Relaxed structures from a DFT study of these cases:
- an O vacancy near the interface of amorphous Al2O3 on amorphous InGa3Zn2O8
- an O vacancy with added 2 H near the interface of amorphous Al2O3 on amorphous InGa3Zn2O8

They can include metastable forms and reference structures, such as a clean host or a free molecule. Learned potentials proposed many of the starting structures, and made any amorphous part.

A periodic cell (Al52Ga30H2In10O157Zn20), relaxed in HSE06:
271
Lattice="11 0 0 0 11 0 0 0 25.3497" pbc="T T T"
Ga 8.494 4.188 0.147
O 7.674 9.431 0.286
In 2.591 3.839 0.404
O 0.051 10.034 0.42
O 5.626 7.01 0.493
Zn 7.224 0.309 0.671
Zn 3.587 0.636 0.672
Ga 5.623 5.119 0.99
O 9.181 5.721 0.966
Ga 3.632 7.188 1.034
Ga 9.444 9.286 1.005
O 5.819 3.142 1.149
O 3.784 5.307 1.264
In 0.226 6.375 1.259
Zn 1.505 9.382 1.436
O 8.933 3.09 1.527
O 3.023 2.256 1.649
O 3.28 10.041 1.648
Zn 10.866 3.039 1.662
O 0.283 1.197 1.755
O 1.924 7.505 1.849
O 6.098 0.347 2.248
O 8.864 10.675 2.214
O 0.842 4.581 2.26
O 9.967 7.924 2.272
Ga 5.965 2.111 2.628
Zn 8.505 6.496 2.698
O 4.284 7.862 2.701
O 6.101 5.479 2.792
Ga 10.308 0.444 3.114
O 7.37 8.025 3.091
Zn 8.57 3.728 3.269
Ga 2.81 2.002 3.432
Ga 3.912 9.833 3.351
Ga 5.804 7.235 3.484
In 7.247 10.044 3.502
O 0.329 9.935 3.615
O 4.605 2.632 3.838
Zn 4.672 4.665 3.813
Zn 2.608 7.218 3.82
O 7.25 2.46 3.888
Ga 10.646 8.232 3.99
O 2.964 0.341 4.082
Ga 1.238 4.857 4.07
O 0.692 6.726 4.125
O 9.947 1.884 4.289
O 8.686 5.306 4.261
O 5.418 9.748 4.428
O 1.78 2.997 4.53
O 3.044 5.373 4.509
O 2.961 8.834 4.856
Zn 1.656 10.308 5.02
O 8.521 10.724 5.013
Ga 8.242 1.558 5.196
O 5.346 7.201 5.272
Ga 5.394 2.534 5.549
O 5.848 4.317 5.584
O 9.918 8.131 5.652
O 0.471 4.661 5.808
Zn 10.602 2.921 5.885
Ga 4.536 8.783 5.912
O 6.536 1.211 6.062
In 7.747 5.046 6.153
Zn 10.717 6.391 6.426
O 8.649 2.908 6.489
In 2.348 3.864 6.512
Zn 4.727 5.851 6.451
O 3.979 2.46 6.741
In 9.037 9.641 6.736
O 0.705 10.323 6.671
O 4.423 10.392 6.954
O 7.045 9.244 7.302
Ga 6.181 10.848 7.265
O 0.915 2.463 7.443
O 9.154 5.777 7.393
O 1.169 7.106 7.535
Zn 1.616 0.651 7.66
O 3.461 5.126 7.677
O 6.269 5.955 7.708
O 4.177 8.006 7.763
Ga 0.818 8.825 7.794
O 8.933 0.35 8.052
Ga 4.423 1.95 8.445
In 8.029 2.215 8.482
O 10.083 9.011 8.549
Zn 2.764 6.709 8.642
O 6.092 1.154 8.655
Ga 3.833 9.738 8.654
In 6.145 7.827 8.772
O 3.136 0.758 8.893
O 2.033 9.487 8.968
Ga 5.557 4.834 9.064
Ga 0.381 2.706 9.232
O 7.188 3.979 9.208
Zn 8.857 5.115 9.154
O 9.667 3.219 9.508
O 4.494 3.338 9.637
O 5.406 9.671 9.66
Ga 9.629 10.911 9.749
O 0.256 0.887 9.784
O 1.612 3.945 9.844
Ga 9.478 7.946 9.933
O 4.896 6.294 10.002
O 7.757 7.371 9.991
O 10.048 6.258 10.338
Zn 1.913 0.037 10.353
Zn 6.287 0.214 10.522
O 8.22 0.98 10.543
O 2.109 6.913 10.638
Ga 3.091 3.373 10.832
O 9.793 9.482 11.035
In 0.722 5.42 11.143
O 2.95 9.825 11.388
O 2.48 1.788 11.568
In 9.133 2.571 11.639
Zn 7.857 6.3 11.726
Ga 4.463 6.367 11.783
Ga 2.203 8.28 11.901
O 10.968 3.541 11.971
O 5.362 1.01 12.059
O 3.585 4.671 12.058
O 8.24 4.448 12.181
Zn 3.696 0.185 12.52
O 6.103 6.878 12.457
O 10.331 1.131 12.881
Ga 1.118 1.574 12.851
Ga 9.87 9.085 12.865
O 3.511 7.466 12.983
O 8.531 7.81 12.998
O 0.654 8.32 13.02
O 0.615 5.641 13.275
Ga 6.215 1.843 13.413
O 2.023 0.116 13.571
O 8.053 2.107 13.633
Ga 6.777 8.22 13.564
O 6.01 3.649 13.713
Al 0.04 4.052 13.672
Zn 4.141 4.145 13.787
O 6.603 10.011 13.811
Al 7.843 4.072 13.855
O 1.288 2.893 14.105
Al 0.735 7.04 14.279
O 9.742 10.023 14.446
Ga 9.479 0.95 14.603
O 9.572 4.032 14.638
O 7.529 5.586 14.825
Al 3.771 7.489 14.807
O 5.551 1.343 15.124
O 4.247 5.707 15.05
O 5.805 7.604 15.124
O 3.409 9.275 15.126
Al 2.068 10.484 15.184
O 2.129 6.767 15.27
O 10.379 7.272 15.347
Al 6.52 10.831 15.334
O 3.334 3.436 15.524
Al 5.917 5.787 15.652
Al 8.818 6.481 15.738
O 8.112 0.376 15.925
O 10.584 1.917 15.947
Al 1.48 2.53 15.87
Al 2.613 5.131 15.926
Al 10.005 8.988 15.935
O 2.325 0.983 16.075
O 8.324 8.203 16.103
O 0.725 9.666 16.05
Al 4.851 2.696 16.157
O 0.91 4.285 16.208
Al 9.894 3.58 16.437
O 5.879 4.121 16.506
O 5.799 9.795 16.542
Al 6.651 8.203 16.751
Al 4.135 9.338 16.761
O 8.185 2.872 16.98
O 9.064 5.188 16.959
O 4.156 7.643 17.095
O 6.771 6.362 17.202
Al 7.408 4.423 17.37
Al 8.087 1.208 17.491
O 4.424 1.937 17.649
O 2.973 10.21 17.631
O 2.738 5.322 17.675
Al 1.228 9.624 17.775
Al 2.789 1.036 17.921
O 1.651 2.547 17.863
O 10.303 9.096 18.119
Al 1.251 4.366 18.22
Al 2.976 6.988 18.21
O 1.509 7.955 18.216
O 6.661 0.601 18.343
O 10.383 3.465 18.3
O 9.482 0.814 18.506
O 6.974 8.526 18.475
O 0.995 0.205 18.599
Al 0.04 1.808 18.571
O 0.174 5.73 18.558
Al 10.87 7.424 18.938
Al 9.552 5.075 19.019
Al 7.349 6.829 18.95
O 7.625 4.767 19.105
Al 5.258 1.531 19.178
O 9.095 6.878 19.165
Al 9.604 10.242 19.348
Al 6.506 10.033 19.385
O 3.532 0.949 19.66
O 4.849 9.328 19.651
O 3.458 6.863 19.902
O 6.104 2.86 20.116
O 1.89 4.366 20.114
O 6.008 6.399 20.05
O 8.1 10.104 20.218
O 0.577 1.876 20.299
Al 1.109 0.126 20.473
Al 6.213 4.661 20.492
O 2.27 9.756 20.499
O 5.802 0.413 20.615
O 0.477 7.343 20.616
Al 5.039 7.825 20.674
Al 3.937 10.491 20.665
O 9.788 4.83 20.844
O 10.605 10.228 20.768
Al 3.041 5.494 20.897
Al 1.443 3.042 21.217
O 4.438 4.494 21.313
Al 1.94 8.209 21.394
Al 6.65 1.745 21.462
O 6.435 8.541 21.55
Al 0.207 5.791 21.568
O 3.738 8.271 21.911
Al 7.768 9.53 21.854
O 8.35 2.197 21.973
O 7.268 4.777 21.992
Al 8.846 3.941 22.068
O 2.009 6.258 22.185
O 1.166 0.298 22.263
O 2.771 2.425 22.257
O 0.566 4.031 22.345
O 4.018 10.947 22.487
Al 4.245 3.33 22.638
Al 10.853 10.068 22.62
O 9.253 9.06 22.704
O 5.736 2.403 22.818
O 7.184 10.99 22.84
O 1.028 8.661 22.921
Al 2.572 0.804 23.072
O 5.139 6.316 23.111
O 10.559 6.421 23.14
Al 6.688 5.726 23.383
Al 8.509 1.16 23.47
Al 4.312 7.766 23.476
Al 5.454 10.716 23.513
Al 9.368 7.588 23.66
O 10.083 0.459 23.823
O 9.365 4.011 23.815
Al 1.359 7.005 23.857
O 7.686 7.099 23.92
Al 0.148 4.08 24.013
O 5.405 9.052 24.12
O 4.175 3.456 24.389
O 2.997 7.488 24.606
O 2.104 0.627 24.721
Al 5.832 2.543 24.733
O 7.603 1.838 24.806
O 6.774 4.592 24.798
O 1.24 5.25 24.801
O 5.222 0.792 24.898
Al 6.66 8.154 25.017
O 0.539 2.727 25.058
H 0.491 7.556 25.183
H 9.62 8.059 25.166
Al 0.389 0.798 25.288
